Relaxed structures from a DFT study of these cases:
- W on In's site with added H near the interface of amorphous Al2O3 on bixbyite In2O3(001)
- W on In's site near the interface of amorphous Al2O3 on bixbyite In2O3(001)

They can include metastable forms and reference structures, such as a clean host or a free molecule. Learned potentials proposed many of the starting structures, and made any amorphous part.

A periodic cell (Al44In47O138W, charge -1), relaxed in r2SCAN:
230
Lattice="10.1571 0 0 0 10.1571 0 0 0 26.5713" pbc="T T T"
O 6.508 4.061 0.076
O 1.958 4.51 0.252
O 3.886 9.473 0.314
In 2.674 7.779 0.957
In 7.876 2.704 1.111
In 0.09 4.96 1.099
In 7.616 7.762 1.149
In 0.214 9.846 1.07
In 5.29 0.572 1.244
In 2.71 2.791 1.241
In 5.365 5.442 1.266
O 9.31 1.255 2.074
O 1.205 6.452 2.124
O 6.313 9.102 2.121
O 4.213 4.03 2.211
O 4.013 6.796 2.314
O 1.726 9.177 2.391
O 3.665 1.337 2.527
O 8.734 4.141 2.468
O 6.807 6.345 2.515
O 9.082 8.669 2.454
O 6.507 1.752 2.601
O 1.364 3.65 2.664
In 7.825 0.129 3.329
In 2.666 5.254 3.317
In 9.977 2.678 3.683
In 0.479 7.765 3.653
In 5.517 7.764 3.672
In 4.922 2.677 3.764
In 2.666 0.156 3.989
In 7.792 5.225 4.064
O 1.35 1.704 4.818
O 6.445 3.676 4.834
O 9.105 6.812 4.804
O 3.997 8.726 4.751
O 8.744 1.269 4.87
O 3.657 4.139 4.897
O 1.726 6.355 4.876
O 6.789 9.194 4.855
O 6.319 6.438 5.232
O 1.245 9.11 5.202
O 4.101 1.337 5.271
O 9.207 4.028 5.255
In 0.152 0.493 6.222
In 2.68 2.705 6.218
In 7.774 2.692 6.234
In 5.218 4.901 6.239
In 0.156 5.582 6.22
In 2.672 7.777 6.211
In 7.756 7.777 6.21
In 5.228 9.965 6.208
O 6.335 1.352 7.196
O 1.255 4.042 7.214
O 4.102 6.438 7.202
O 9.184 9.12 7.194
O 3.649 9.201 7.544
O 1.707 1.282 7.578
O 6.792 4.118 7.584
O 8.729 6.353 7.575
O 6.421 8.733 7.644
O 9.102 1.735 7.663
O 4.015 3.659 7.675
O 1.341 6.815 7.652
In 7.754 0.158 8.411
In 2.675 5.235 8.424
In 4.875 7.779 8.745
In 0.484 2.706 8.764
In 5.558 2.691 8.767
In 9.953 7.78 8.753
In 2.677 0.163 9.082
In 7.768 5.235 9.103
O 4.008 1.725 9.94
O 6.413 6.811 9.927
O 1.326 8.757 9.895
O 6.782 1.265 9.965
O 9.109 3.656 9.962
O 1.699 4.135 10
O 3.639 6.361 9.964
O 8.72 9.206 9.971
O 6.364 4.052 10.346
O 4.096 9.136 10.316
O 1.24 1.363 10.354
O 9.187 6.428 10.366
In 5.192 0.505 11.303
In 2.651 2.673 11.323
In 7.754 2.689 11.297
In 0.129 4.884 11.318
In 5.224 5.583 11.267
In 2.687 7.809 11.264
In 7.755 7.775 11.294
In 0.122 9.996 11.29
O 4.117 4.017 12.182
O 1.247 6.421 12.342
O 6.288 9.089 12.251
O 9.177 1.379 12.388
O 6.41 1.769 12.668
O 4.056 6.855 12.671
O 9.101 8.749 12.702
O 1.692 9.182 12.667
O 1.317 3.66 12.773
O 8.613 4.163 12.829
O 6.916 6.3 12.789
O 3.597 1.305 12.856
In 7.694 0.122 13.408
In 2.736 5.264 13.367
In 4.894 2.733 13.813
In 0.449 7.736 13.769
In 9.973 2.721 13.93
In 5.48 7.814 13.905
In 2.55 0.081 14.267
W 7.893 5.379 14.251
O 3.904 4.329 14.823
O 8.825 6.905 14.879
O 6.978 8.989 14.904
O 6.867 3.605 15.018
O 4.137 9.062 15.041
O 1.054 1.411 15.114
O 8.687 1.117 15.239
O 6.238 6.072 15.155
O 2.118 6.301 15.239
O 5.749 1.32 15.26
O 9.355 4.393 15.291
O 1.069 8.881 15.458
Al 7.254 1.984 15.775
Al 7.956 8.111 15.993
Al 4.747 0.17 16.121
Al 10.127 0.171 16.11
Al 6.079 4.694 16.243
O 3.325 1.181 16.33
Al 3.058 4.945 16.27
O 1.592 3.88 16.383
Al 1.681 7.346 16.649
Al 1.892 2.095 16.742
Al 0.084 4.823 16.742
O 9.117 9.049 16.95
O 4.671 4.091 17.117
O 0.111 6.547 17.191
O 6.998 7.556 17.337
O 7.462 4.86 17.418
O 7.298 2.072 17.541
O 0.603 1.084 17.551
O 2.851 6.129 17.624
O 5.583 9.889 17.584
O 1.47 8.523 18.025
O 9.769 3.94 18.294
Al 8.004 3.454 18.435
Al 7.572 6.31 18.416
Al 9.881 8.126 18.381
O 2.439 2.803 18.455
Al 4.171 3.197 18.548
Al 5.835 8.293 18.59
Al 6.51 0.812 18.711
O 4.128 7.999 18.98
Al 0.748 0.707 19.286
O 5.005 1.807 19.363
Al 1.091 3.595 19.357
Al 3.32 6.209 19.399
O 6.199 6.603 19.413
O 8.893 6.949 19.442
Al 2.596 8.729 19.367
O 4.275 4.562 19.649
O 6.827 9.4 19.589
O 9.743 9.528 19.619
O 6.926 3.912 19.723
O 2.452 0.285 19.759
O 7.714 1.452 20.011
O 0.291 2.203 20.163
O 1.86 4.913 20.213
O 2.081 7.335 20.293
Al 5.937 5.321 20.604
Al 8.235 9.833 20.664
Al 3.938 1.018 20.771
Al 6.495 2.569 20.916
O 4.278 6.267 21.205
Al 8.566 6.786 21.263
Al 3.705 4.243 21.419
O 3.105 2.487 21.492
Al 9.278 2.275 21.579
Al 1.658 6.173 21.646
O 5.547 1.224 21.721
O 7.311 5.675 21.723
O 3.737 9.501 21.749
O 5.452 3.945 21.78
O 7.897 8.374 21.791
O 9.173 0.543 22.005
O 10.048 6.115 21.994
O 7.766 2.95 22.095
Al 3.992 7.725 22.197
O 0.158 3.404 22.489
O 2.491 4.686 22.651
Al 1.836 2.868 22.81
O 2.396 7.368 22.849
O 1.494 0.98 22.909
Al 6.943 4.233 23.093
Al 2.933 0 23.187
Al 6.95 8.297 23.349
Al 0.011 0.084 23.398
Al 9.954 4.958 23.409
Al 5.74 1.188 23.475
O 5.226 7.756 23.471
O 0.105 8.577 23.93
O 6.917 10.031 23.964
O 4.111 0.928 24.093
O 6.165 2.741 24.141
O 6.127 5.409 24.139
O 8.429 4.666 24.163
O 7.957 7.364 24.419
O 0.866 5.873 24.536
Al 1.754 7.714 24.544
O 1.666 3.163 24.577
O 2.494 9.364 24.638
O 9.502 1.078 24.757
Al 4.833 6.35 24.889
Al 2.337 4.887 25.157
O 4.114 4.579 25.263
Al 7.478 5.785 25.279
Al 7.939 0.37 25.37
O 3.137 6.802 25.415
Al 9.446 7.776 25.389
Al 0.483 2.269 25.572
Al 5.279 3.274 25.571
Al 3.236 0.486 25.742
O 6.018 6.735 26.268
O 0.888 8.065 26.289
O 8.618 9.16 26.286
O 4.231 2.015 26.409
O 1.608 1.181 26.499
O 6.938 1.202 26.483
O 9.592 3.242 26.537
O 8.794 6.347 26.528

A periodic cell (Al44In47O138W, charge +1, net moment 2 μB), relaxed in r2SCAN:
230
Lattice="10.1571 0 0 0 10.1571 0 0 0 26.5713" pbc="T T T"
O 6.499 4.044 0.108
O 1.968 4.52 0.275
O 3.886 9.479 0.336
In 2.683 7.779 0.953
In 7.88 2.701 1.113
In 0.089 4.965 1.088
In 7.611 7.762 1.143
In 0.218 9.841 1.066
In 5.296 0.576 1.245
In 2.712 2.788 1.24
In 5.358 5.438 1.26
O 9.316 1.248 2.088
O 1.205 6.446 2.136
O 6.316 9.102 2.133
O 4.211 4.035 2.226
O 4.013 6.796 2.328
O 1.725 9.174 2.405
O 3.669 1.338 2.541
O 8.742 4.138 2.479
O 6.803 6.344 2.523
O 9.081 8.665 2.465
O 6.511 1.747 2.618
O 1.373 3.639 2.679
In 7.83 0.125 3.323
In 2.663 5.249 3.31
In 0.484 7.764 3.648
In 9.98 2.674 3.678
In 5.524 7.761 3.666
In 4.923 2.676 3.762
In 2.669 0.154 3.987
In 7.795 5.224 4.059
O 1.351 1.7 4.827
O 6.446 3.676 4.837
O 9.112 6.809 4.809
O 4.009 8.723 4.756
O 8.747 1.266 4.874
O 3.659 4.14 4.906
O 1.735 6.352 4.88
O 6.798 9.19 4.86
O 6.324 6.436 5.238
O 1.254 9.107 5.209
O 4.104 1.333 5.278
O 9.208 4.027 5.261
In 0.157 0.492 6.217
In 2.684 2.702 6.213
In 7.78 2.69 6.227
In 5.223 4.896 6.234
In 0.163 5.581 6.213
In 2.68 7.773 6.206
In 7.762 7.774 6.206
In 5.235 9.959 6.203
O 6.343 1.347 7.192
O 1.26 4.041 7.213
O 4.11 6.434 7.206
O 9.19 9.119 7.192
O 3.657 9.194 7.547
O 1.713 1.279 7.582
O 6.798 4.113 7.583
O 8.736 6.355 7.577
O 1.348 6.812 7.649
O 6.429 8.729 7.646
O 9.107 1.733 7.661
O 4.021 3.655 7.674
In 7.762 0.156 8.403
In 2.682 5.233 8.415
In 4.882 7.778 8.742
In 9.965 7.782 8.746
In 0.492 2.699 8.757
In 5.563 2.683 8.757
In 2.684 0.157 9.081
In 7.774 5.233 9.097
O 4.014 1.72 9.936
O 6.419 6.808 9.929
O 1.338 8.752 9.895
O 6.787 1.257 9.959
O 9.118 3.655 9.956
O 1.714 4.126 9.991
O 3.64 6.359 9.966
O 8.735 9.213 9.968
O 6.368 4.045 10.336
O 4.106 9.133 10.318
O 1.243 1.357 10.356
O 9.197 6.429 10.361
In 5.223 5.568 11.249
In 5.198 0.506 11.302
In 2.654 2.665 11.32
In 7.758 2.682 11.279
In 0.152 4.885 11.293
In 2.704 7.81 11.269
In 7.77 7.783 11.279
In 0.137 9.989 11.297
O 4.112 4.013 12.178
O 6.304 9.087 12.244
O 1.266 6.419 12.334
O 9.179 1.388 12.386
O 6.414 1.777 12.662
O 4.096 6.843 12.675
O 9.12 8.742 12.701
O 1.711 9.175 12.665
O 3.596 1.296 12.846
O 1.302 3.661 12.762
O 8.597 4.179 12.817
O 6.951 6.275 12.779
In 7.702 0.122 13.41
In 2.741 5.26 13.373
In 4.878 2.718 13.816
In 0.476 7.73 13.78
In 9.98 2.715 13.931
In 5.497 7.82 13.895
W 7.851 5.333 14.241
In 2.552 0.076 14.281
O 3.902 4.316 14.823
O 8.813 6.856 14.826
O 7.001 8.951 14.881
O 6.852 3.616 15.036
O 4.162 9.054 15.01
O 1.038 1.404 15.095
O 8.676 1.13 15.211
O 5.753 1.312 15.241
O 6.229 6.033 15.156
O 2.11 6.3 15.221
O 9.344 4.36 15.264
O 1.075 8.884 15.449
Al 7.248 1.982 15.782
Al 7.974 8.078 15.986
Al 4.751 0.159 16.112
Al 10.126 0.165 16.107
O 3.306 1.155 16.271
Al 6.041 4.677 16.286
Al 3.041 4.919 16.275
O 1.573 3.861 16.35
Al 1.887 2.086 16.741
Al 0.064 4.8 16.734
Al 1.668 7.314 16.664
O 9.116 9.041 16.927
O 4.634 4.065 17.125
O 0.081 6.531 17.154
O 7.005 7.531 17.32
O 7.463 4.845 17.402
O 0.603 1.071 17.542
O 7.283 2.067 17.536
O 2.825 6.104 17.619
O 5.587 9.878 17.566
O 1.456 8.499 18.023
O 9.761 3.925 18.284
O 2.424 2.8 18.439
Al 8 3.433 18.449
Al 7.578 6.293 18.42
Al 9.866 8.134 18.389
Al 4.153 3.188 18.576
Al 5.834 8.277 18.586
Al 6.495 0.804 18.715
O 4.12 7.984 18.951
Al 0.744 0.709 19.29
O 4.987 1.789 19.356
Al 1.082 3.597 19.361
Al 3.306 6.198 19.406
O 6.198 6.595 19.403
O 8.896 6.945 19.44
Al 2.595 8.722 19.361
O 6.821 9.393 19.583
O 9.73 9.535 19.609
O 6.919 3.919 19.72
O 4.266 4.557 19.661
O 2.447 0.278 19.754
O 7.702 1.457 19.997
O 0.287 2.206 20.166
O 1.848 4.92 20.207
O 2.088 7.338 20.303
Al 5.938 5.332 20.615
Al 8.226 9.838 20.665
Al 3.94 1.011 20.781
Al 6.505 2.575 20.924
O 4.287 6.27 21.208
Al 8.572 6.79 21.27
Al 3.717 4.239 21.438
O 3.109 2.485 21.497
Al 9.294 2.28 21.6
O 5.553 1.228 21.723
O 7.314 5.683 21.73
Al 1.661 6.175 21.652
O 5.462 3.948 21.79
O 7.898 8.379 21.793
O 3.741 9.503 21.758
O 9.175 0.545 22.006
O 10.053 6.121 22.007
O 7.778 2.958 22.096
Al 3.998 7.725 22.203
O 0.17 3.406 22.51
O 2.497 4.686 22.657
Al 1.847 2.867 22.824
O 1.496 0.982 22.924
O 2.406 7.364 22.862
Al 6.952 4.237 23.1
Al 2.937 0.001 23.197
Al 0.012 0.082 23.4
Al 9.965 4.965 23.419
Al 6.953 8.3 23.352
Al 5.742 1.191 23.478
O 5.229 7.753 23.486
O 0.115 8.578 23.945
O 6.918 10.032 23.973
O 4.115 0.933 24.105
O 6.175 2.741 24.153
O 8.439 4.671 24.173
O 6.133 5.406 24.159
O 7.962 7.375 24.432
Al 1.764 7.716 24.549
O 1.679 3.163 24.598
O 0.874 5.878 24.558
O 2.501 9.364 24.652
O 9.504 1.073 24.769
Al 4.841 6.363 24.895
Al 2.342 4.887 25.173
O 4.121 4.591 25.291
Al 7.493 5.797 25.274
Al 7.94 0.368 25.375
O 3.145 6.815 25.445
Al 9.455 7.782 25.396
Al 0.485 2.265 25.575
Al 5.282 3.276 25.575
Al 3.24 0.485 25.748
O 6.031 6.741 26.286
O 0.89 8.079 26.314
O 8.621 9.161 26.303
O 4.232 2.015 26.424
O 1.605 1.179 26.522
O 6.947 1.191 26.505
O 8.802 6.349 26.542
O 9.6 3.238 26.552

A periodic cell (Al44In47O138W, net moment 1 μB), relaxed in r2SCAN:
230
Lattice="10.1571 0 0 0 10.1571 0 0 0 26.5713" pbc="T T T"
O 6.5 4.056 0.091
O 1.96 4.514 0.262
O 3.885 9.477 0.326
In 2.676 7.779 0.954
In 7.876 2.704 1.109
In 0.088 4.963 1.093
In 7.612 7.763 1.145
In 0.213 9.842 1.065
In 5.292 0.576 1.244
In 2.709 2.791 1.24
In 5.359 5.442 1.263
O 9.312 1.253 2.076
O 1.205 6.45 2.126
O 6.314 9.104 2.124
O 4.211 4.034 2.215
O 4.013 6.798 2.32
O 1.725 9.178 2.394
O 3.666 1.34 2.532
O 8.736 4.141 2.47
O 6.804 6.346 2.516
O 9.081 8.668 2.457
O 6.508 1.751 2.607
O 1.366 3.647 2.668
In 7.828 0.129 3.324
In 2.664 5.253 3.313
In 0.484 7.767 3.649
In 9.979 2.678 3.679
In 5.523 7.764 3.669
In 4.923 2.679 3.761
In 2.669 0.157 3.986
In 7.795 5.227 4.06
O 4.005 8.727 4.747
O 1.353 1.704 4.816
O 6.448 3.679 4.829
O 9.11 6.812 4.799
O 8.747 1.27 4.865
O 3.66 4.142 4.896
O 1.733 6.357 4.873
O 6.795 9.193 4.852
O 6.323 6.439 5.23
O 1.252 9.111 5.199
O 4.105 1.336 5.269
O 9.21 4.031 5.251
In 0.158 0.495 6.217
In 2.685 2.705 6.213
In 7.78 2.695 6.228
In 5.224 4.9 6.235
In 0.162 5.584 6.215
In 2.679 7.778 6.207
In 7.763 7.777 6.206
In 5.234 9.965 6.204
O 6.343 1.352 7.188
O 1.261 4.045 7.207
O 4.11 6.439 7.2
O 9.191 9.122 7.185
O 3.658 9.201 7.539
O 1.715 1.282 7.573
O 6.8 4.119 7.577
O 8.738 6.357 7.568
O 1.35 6.817 7.643
O 6.43 8.733 7.639
O 9.109 1.738 7.654
O 4.022 3.659 7.667
In 7.764 0.16 8.402
In 2.683 5.237 8.417
In 4.884 7.781 8.741
In 9.969 7.787 8.746
In 0.492 2.705 8.757
In 5.563 2.688 8.758
In 2.686 0.163 9.079
In 7.78 5.236 9.096
O 4.016 1.726 9.938
O 6.423 6.81 9.925
O 1.341 8.758 9.892
O 6.789 1.261 9.96
O 9.121 3.663 9.953
O 1.716 4.132 9.993
O 3.644 6.361 9.965
O 8.737 9.219 9.964
O 6.37 4.046 10.335
O 4.11 9.135 10.313
O 1.245 1.365 10.35
O 9.204 6.438 10.357
In 5.227 5.57 11.246
In 5.202 0.506 11.299
In 2.655 2.671 11.322
In 7.765 2.687 11.279
In 0.157 4.894 11.298
In 2.705 7.814 11.269
In 7.772 7.788 11.274
In 0.139 9.998 11.291
O 4.118 4.018 12.191
O 6.303 9.085 12.248
O 1.273 6.425 12.345
O 9.188 1.396 12.39
O 6.423 1.779 12.668
O 4.107 6.85 12.679
O 9.113 8.751 12.7
O 1.705 9.181 12.668
O 1.324 3.67 12.78
O 8.612 4.191 12.813
O 6.978 6.26 12.776
O 3.6 1.3 12.854
In 7.707 0.128 13.404
In 2.757 5.272 13.382
In 4.884 2.725 13.807
In 0.46 7.736 13.775
In 9.99 2.721 13.925
In 5.497 7.835 13.9
W 7.856 5.335 14.246
In 2.551 0.079 14.275
O 3.97 4.37 14.846
O 8.812 6.87 14.853
O 6.99 8.979 14.892
O 6.867 3.627 15.041
O 4.155 9.064 15.03
O 1.044 1.406 15.108
O 8.681 1.131 15.225
O 6.245 6.064 15.166
O 2.12 6.294 15.241
O 5.747 1.335 15.26
O 9.357 4.378 15.266
O 1.078 8.881 15.459
Al 7.253 1.987 15.785
Al 7.963 8.089 15.982
Al 4.747 0.174 16.12
Al 10.124 0.167 16.108
Al 5.994 4.682 16.249
O 3.31 1.17 16.307
Al 3.049 4.936 16.284
O 1.588 3.867 16.359
Al 1.883 2.087 16.746
Al 0.082 4.818 16.726
Al 1.673 7.337 16.658
O 9.113 9.042 16.932
O 4.624 4.063 17.145
O 0.096 6.541 17.172
O 6.995 7.554 17.326
O 7.425 4.857 17.39
O 0.595 1.075 17.548
O 7.289 2.067 17.544
O 2.836 6.12 17.63
O 5.58 9.889 17.577
O 1.455 8.511 18.031
O 9.751 3.941 18.273
Al 7.984 3.462 18.422
Al 7.557 6.301 18.407
Al 9.864 8.129 18.383
O 2.409 2.799 18.456
Al 4.138 3.183 18.582
Al 5.826 8.288 18.586
Al 6.497 0.807 18.719
O 4.116 7.999 18.971
Al 0.735 0.71 19.29
O 4.985 1.793 19.368
Al 1.064 3.603 19.358
Al 3.307 6.205 19.41
O 6.183 6.594 19.399
O 8.88 6.943 19.434
Al 2.587 8.729 19.369
O 6.815 9.391 19.588
O 9.726 9.531 19.614
O 6.917 3.913 19.719
O 4.254 4.554 19.668
O 2.438 0.284 19.765
O 7.694 1.444 20.017
O 0.27 2.209 20.162
O 1.831 4.923 20.208
O 2.083 7.341 20.307
Al 5.931 5.325 20.608
Al 8.221 9.835 20.667
Al 3.932 1.012 20.783
Al 6.495 2.57 20.922
O 4.28 6.269 21.21
Al 8.561 6.787 21.261
Al 3.71 4.239 21.44
O 3.102 2.486 21.501
Al 9.276 2.277 21.59
Al 1.649 6.174 21.649
O 5.542 1.226 21.729
O 7.305 5.68 21.724
O 5.455 3.946 21.788
O 7.891 8.375 21.794
O 3.732 9.502 21.758
O 9.169 0.543 22.008
O 10.041 6.12 22.002
O 7.766 2.955 22.097
Al 3.988 7.725 22.201
O 0.156 3.403 22.502
O 2.485 4.686 22.654
Al 1.833 2.866 22.817
O 1.49 0.98 22.919
O 2.395 7.363 22.86
Al 6.941 4.237 23.096
Al 2.929 0.001 23.197
Al 0.007 0.082 23.4
Al 9.952 4.962 23.414
Al 6.945 8.297 23.352
Al 5.736 1.189 23.481
O 5.22 7.755 23.482
O 0.105 8.577 23.939
O 6.912 10.03 23.971
O 4.108 0.929 24.104
O 6.165 2.742 24.149
O 6.124 5.409 24.15
O 8.427 4.669 24.169
O 7.953 7.369 24.428
O 0.863 5.875 24.549
Al 1.754 7.715 24.548
O 1.669 3.161 24.588
O 2.491 9.365 24.65
O 9.5 1.074 24.766
Al 4.832 6.36 24.892
Al 2.334 4.886 25.163
O 4.112 4.587 25.274
Al 7.479 5.79 25.278
Al 7.936 0.368 25.373
O 3.136 6.811 25.435
Al 9.445 7.779 25.393
Al 0.48 2.267 25.574
Al 5.276 3.278 25.573
Al 3.234 0.486 25.747
O 6.02 6.74 26.278
O 0.883 8.073 26.303
O 8.615 9.161 26.295
O 4.228 2.018 26.418
O 1.603 1.181 26.513
O 6.94 1.198 26.494
O 9.593 3.242 26.542
O 8.794 6.348 26.536

A periodic cell (Al44In47O138W, charge +3), relaxed in r2SCAN:
230
Lattice="10.1571 0 0 0 10.1571 0 0 0 26.5713" pbc="T T T"
O 6.52 4.057 0.098
O 1.98 4.551 0.28
O 3.89 9.489 0.336
In 2.691 7.786 0.933
In 0.222 9.844 1.048
In 7.889 2.713 1.098
In 0.089 4.987 1.055
In 7.603 7.768 1.126
In 5.304 0.586 1.231
In 2.718 2.801 1.216
In 5.347 5.439 1.23
O 9.322 1.25 2.089
O 1.201 6.447 2.139
O 6.316 9.11 2.135
O 4.218 4.043 2.227
O 4.01 6.802 2.324
O 1.724 9.176 2.407
O 3.677 1.347 2.538
O 8.756 4.143 2.476
O 6.794 6.345 2.517
O 9.076 8.667 2.465
O 6.52 1.754 2.621
O 1.394 3.631 2.683
In 7.833 0.129 3.3
In 2.663 5.253 3.281
In 9.986 2.677 3.648
In 0.484 7.771 3.626
In 5.523 7.759 3.638
In 4.927 2.68 3.739
In 2.673 0.157 3.959
In 7.797 5.227 4.032
O 1.35 1.7 4.824
O 6.446 3.679 4.838
O 9.119 6.809 4.81
O 4.019 8.723 4.756
O 8.749 1.263 4.873
O 3.66 4.148 4.907
O 1.743 6.348 4.88
O 6.806 9.194 4.862
O 6.327 6.44 5.239
O 1.262 9.105 5.209
O 4.107 1.336 5.278
O 9.209 4.028 5.259
In 0.16 0.492 6.183
In 2.685 2.704 6.18
In 7.785 2.689 6.195
In 5.227 4.895 6.205
In 0.168 5.58 6.182
In 2.686 7.771 6.176
In 7.764 7.772 6.179
In 5.24 9.957 6.169
O 6.348 1.34 7.178
O 1.257 4.042 7.212
O 4.118 6.427 7.211
O 9.199 9.121 7.183
O 3.667 9.186 7.544
O 1.714 1.282 7.577
O 6.801 4.106 7.591
O 8.742 6.36 7.583
O 1.359 6.811 7.645
O 9.103 1.739 7.663
O 4.019 3.652 7.671
O 6.441 8.722 7.651
In 7.773 0.152 8.361
In 2.686 5.23 8.376
In 0.494 2.694 8.725
In 5.563 2.671 8.713
In 4.889 7.771 8.712
In 9.977 7.787 8.71
In 2.684 0.15 9.048
In 7.777 5.23 9.079
O 6.796 1.245 9.931
O 4.021 1.712 9.93
O 6.413 6.794 9.944
O 1.344 8.749 9.889
O 9.132 3.661 9.976
O 1.735 4.119 9.978
O 3.624 6.347 9.97
O 8.748 9.222 9.956
O 1.238 1.353 10.344
O 6.361 4.028 10.342
O 4.111 9.113 10.305
O 9.211 6.427 10.356
In 5.222 0.474 11.236
In 7.76 2.655 11.24
In 0.196 4.899 11.245
In 5.192 5.539 11.202
In 7.791 7.798 11.236
In 2.639 2.651 11.292
In 2.711 7.813 11.255
In 0.15 9.981 11.282
O 4.087 4.006 12.223
O 6.322 9.068 12.228
O 1.278 6.426 12.323
O 9.185 1.399 12.367
O 6.41 1.734 12.619
O 7.108 6.211 12.739
O 4.154 6.819 12.679
O 9.127 8.734 12.692
O 1.718 9.154 12.659
O 3.536 1.26 12.799
O 1.289 3.683 12.756
O 8.527 4.169 12.849
In 7.729 0.128 13.407
In 2.732 5.281 13.388
In 4.836 2.611 13.722
In 0.478 7.727 13.779
In 9.996 2.7 13.94
In 5.464 7.909 13.89
W 7.824 5.31 14.213
In 2.502 0.074 14.3
O 8.717 6.829 14.805
O 3.955 4.374 14.877
O 7.008 8.951 14.854
O 6.773 3.674 14.977
O 4.152 9.109 14.992
O 0.983 1.367 15.077
O 6.206 6.046 15.07
O 8.623 1.19 15.175
O 5.704 1.377 15.235
O 9.291 4.357 15.159
O 2.088 6.296 15.201
O 1.029 8.869 15.438
Al 7.208 2.042 15.792
Al 5.492 4.626 15.824
Al 7.943 8.095 16.014
Al 4.707 0.21 16.13
Al 10.098 0.169 16.131
O 3.248 1.194 16.217
O 1.407 3.841 16.305
Al 2.836 4.894 16.34
Al 1.598 7.285 16.692
Al 1.834 2.115 16.781
Al 9.865 4.801 16.854
O 9.073 9.073 16.929
O 4.553 4.077 17.145
O 0.003 6.548 17.107
O 6.965 7.497 17.291
O 7.919 4.865 17.351
O 7.265 2.092 17.521
O 5.584 9.891 17.534
O 0.584 1.064 17.554
O 2.725 6.092 17.641
O 1.412 8.498 18.015
O 2.425 2.83 18.422
O 9.831 3.817 18.393
Al 7.585 6.251 18.392
Al 9.824 8.162 18.418
Al 8.036 3.403 18.493
Al 4.157 3.202 18.608
Al 5.827 8.26 18.582
Al 6.482 0.816 18.704
O 4.098 7.973 18.903
Al 0.74 0.706 19.32
O 4.972 1.784 19.338
Al 2.581 8.719 19.345
Al 1.123 3.575 19.442
Al 3.297 6.206 19.426
O 6.193 6.584 19.36
O 8.874 6.968 19.434
O 6.807 9.406 19.564
O 9.708 9.553 19.619
O 2.452 0.276 19.73
O 6.874 3.956 19.655
O 4.259 4.581 19.665
O 7.698 1.498 19.946
O 0.342 2.175 20.243
O 1.886 4.912 20.273
O 2.07 7.343 20.293
Al 5.926 5.354 20.604
Al 8.203 9.86 20.673
Al 3.947 1.015 20.785
Al 6.511 2.607 20.905
O 4.29 6.306 21.197
Al 8.567 6.808 21.266
Al 3.709 4.256 21.449
O 3.111 2.496 21.491
Al 9.326 2.297 21.647
O 5.574 1.245 21.705
O 7.305 5.701 21.714
Al 1.661 6.198 21.672
O 5.464 3.964 21.775
O 7.883 8.395 21.788
O 3.744 9.521 21.754
O 9.145 0.562 22.021
O 10.05 6.138 22.007
O 7.798 3.003 22.053
Al 4.006 7.747 22.211
O 0.193 3.429 22.546
O 2.531 4.698 22.713
O 1.488 0.991 22.922
Al 1.867 2.876 22.851
O 2.408 7.387 22.86
Al 6.952 4.259 23.084
Al 2.93 0.013 23.195
Al 0.006 0.086 23.4
Al 9.96 4.99 23.426
Al 6.952 8.313 23.356
Al 5.744 1.202 23.466
O 5.229 7.768 23.495
O 0.117 8.584 23.946
O 6.914 10.043 23.974
O 4.113 0.951 24.092
O 6.184 2.752 24.135
O 8.434 4.681 24.168
O 6.128 5.417 24.152
O 7.962 7.381 24.431
Al 1.764 7.73 24.547
O 1.71 3.155 24.625
O 0.874 5.893 24.565
O 2.502 9.378 24.654
O 9.507 1.078 24.773
Al 4.846 6.386 24.892
Al 2.357 4.896 25.165
O 4.141 4.613 25.338
Al 7.49 5.8 25.27
Al 7.939 0.374 25.371
O 3.148 6.832 25.439
Al 9.456 7.787 25.392
Al 0.492 2.265 25.575
Al 5.3 3.286 25.565
Al 3.247 0.495 25.742
O 6.038 6.759 26.287
O 0.889 8.09 26.321
O 8.621 9.167 26.304
O 4.245 2.023 26.42
O 1.61 1.183 26.533
O 6.954 1.2 26.508
O 8.803 6.354 26.541
O 9.614 3.244 26.554
